Relaxed point defects in MgCdTe2 (P-4m2)

Each is one defect in a periodic cell, named by the atoms that it adds and removes. Nearby atoms may have rearranged, and its site needn't be the most stable one. Unless it was free, the lattice is the bulk crystal's, which may come from another functional.

One interstitial P atom (Cd16Mg16PTe32, net moment 1 μB), relaxed in r2SCAN+rVV10 with the lattice free:
65
Lattice="-9.1865 -9.2281 0.0064 -9.1865 9.2281 -0.0064 27.5596 0.0089 -12.9838" pbc="T T T"
Mg 13.704 0.009 -12.972
Mg 23.047 0.009 -12.972
Te 13.751 -2.307 -11.464
Te 13.814 6.921 -11.47
Te 13.808 -6.905 -11.42
Te 9.189 -2.3 -11.424
Te 18.375 -2.297 -11.442
Te 9.189 2.317 -11.389
Te 13.757 2.324 -11.427
Te 18.375 2.315 -11.438
Cd 11.499 -6.919 -9.787
Cd 6.882 -2.371 -9.78
Cd 11.496 -2.371 -9.78
Cd 16.041 -2.217 -9.843
Cd 16.065 2.309 -9.794
Cd 11.524 7.011 -9.849
Cd 6.9 2.308 -9.71
Cd 11.478 2.308 -9.71
Te 6.82 -0.066 -8.167
Te 11.558 -0.066 -8.167
Te 6.813 4.72 -8.214
Te 11.565 4.72 -8.214
Te 6.89 -4.645 -8.108
Te 11.488 -4.645 -8.108
Te 2.293 0.024 -8.119
Te 16.085 0.024 -8.119
Mg 9.189 -0.04 -6.675
Mg 9.189 4.925 -6.747
Mg 9.189 -4.667 -6.535
Mg 4.591 -4.581 -6.523
Mg 0.002 0.005 -6.53
Mg 4.587 -0.006 -6.524
Mg 13.791 -0.006 -6.524
P 9.189 2.478 -6.472
Mg 4.601 4.647 -6.53
Te -4.61 2.323 -4.953
Te 4.614 2.323 -4.953
Te 0.002 6.876 -5.017
Te -4.607 -2.293 -4.923
Te 0.002 -2.262 -4.89
Te 4.612 -2.293 -4.923
Te 0.002 2.287 -4.944
Te 0.002 -7.599 -4.171
Cd -6.936 -2.288 -3.297
Cd -2.327 -2.273 -3.266
Cd 2.332 -2.273 -3.266
Cd -2.296 2.327 -3.301
Cd 2.301 2.327 -3.301
Cd -2.246 6.94 -3.303
Cd -2.511 -6.906 -3.038
Cd -6.67 2.323 -3.045
Te -6.911 -4.605 -1.642
Te -2.321 -4.541 -1.563
Te -2.269 0.035 -1.631
Te 2.274 0.035 -1.631
Te -2.271 4.623 -1.648
Te -6.861 4.687 -1.57
Te -11.546 -0.071 -1.521
Te -6.822 -0.071 -1.521
Mg -9.184 -9.214 0.003
Mg -9.184 -4.634 -0.014
Mg -4.643 -4.618 -0.023
Mg -9.184 -0.003 -0.02
Mg -9.184 4.617 -0.014
Mg -4.538 4.61 -0.03
